Relaxed crystal structures

Ba2Nb2O7 (Cmcm), relaxed in HSE06:
{"group": "Cmcm", "cell": {"a": 4.034, "b": 27.253, "c": 5.872}, "sites": [["Ba", "4c", 0, 0.2978, 0.25], ["Ba", "4c", 0, 0.552, 0.25], ["Nb", "4c", 0, 0.1621, 0.25], ["Nb", "4c", 0, 0.9432, 0.25], ["O", "4a", 0, 0, 0], ["O", "4c", 0, 0.4499, 0.25], ["O", "4c", 0, 0.6523, 0.25], ["O", "8f", 0, 0.1013, 0.5044], ["O", "8f", 0, 0.2071, 0.0225]]}

Ra2Ta2O7 (Cmcm), relaxed in HSE06:
{"group": "Cmcm", "cell": {"a": 4.062, "b": 27.589, "c": 5.993}, "sites": [["Ra", "4c", 0, 0.2992, 0.25], ["Ra", "4c", 0, 0.5521, 0.25], ["Ta", "4c", 0, 0.1613, 0.25], ["Ta", "4c", 0, 0.943, 0.25], ["O", "4a", 0, 0, 0], ["O", "4c", 0, 0.4491, 0.25], ["O", "4c", 0, 0.652, 0.25], ["O", "8f", 0, 0.1015, 0.5083], ["O", "8f", 0, 0.2064, 0.0284]]}

Ra2Nb2O7 (Cmcm), relaxed in HSE06:
{"group": "Cmcm", "cell": {"a": 4.062, "b": 27.186, "c": 6.008}, "sites": [["Ra", "4c", 0, 0.3058, 0.25], ["Ra", "4c", 0, 0.5523, 0.25], ["Nb", "4c", 0, 0.1649, 0.25], ["Nb", "4c", 0, 0.9419, 0.25], ["O", "4a", 0, 0, 0], ["O", "4c", 0, 0.448, 0.25], ["O", "4c", 0, 0.6542, 0.25], ["O", "8f", 0, 0.1032, 0.5125], ["O", "8f", 0, 0.2088, 0.0273]]}

Ba2Nb2O7 (Cmc21), relaxed in HSE06:
{"group": "Cmc2_1", "cell": {"a": 3.971, "b": 27.515, "c": 6.093}, "sites": [["Ba", "4a", 0, 0.05, 0], ["Ba", "4a", 0, 0.2029, 0.406], ["Nb", "4a", 0, 0.3376, 0.4371], ["Nb", "4a", 0, 0.4368, 0.9942], ["O", "4a", 0, 0.0543, 0.5338], ["O", "4a", 0, 0.1516, 0.9789], ["O", "4a", 0, 0.2877, 0.6411], ["O", "4a", 0, 0.3004, 0.1966], ["O", "4a", 0, 0.3895, 0.7896], ["O", "4a", 0, 0.4045, 0.2863], ["O", "4a", 0, 0.4918, 0.8061]]}
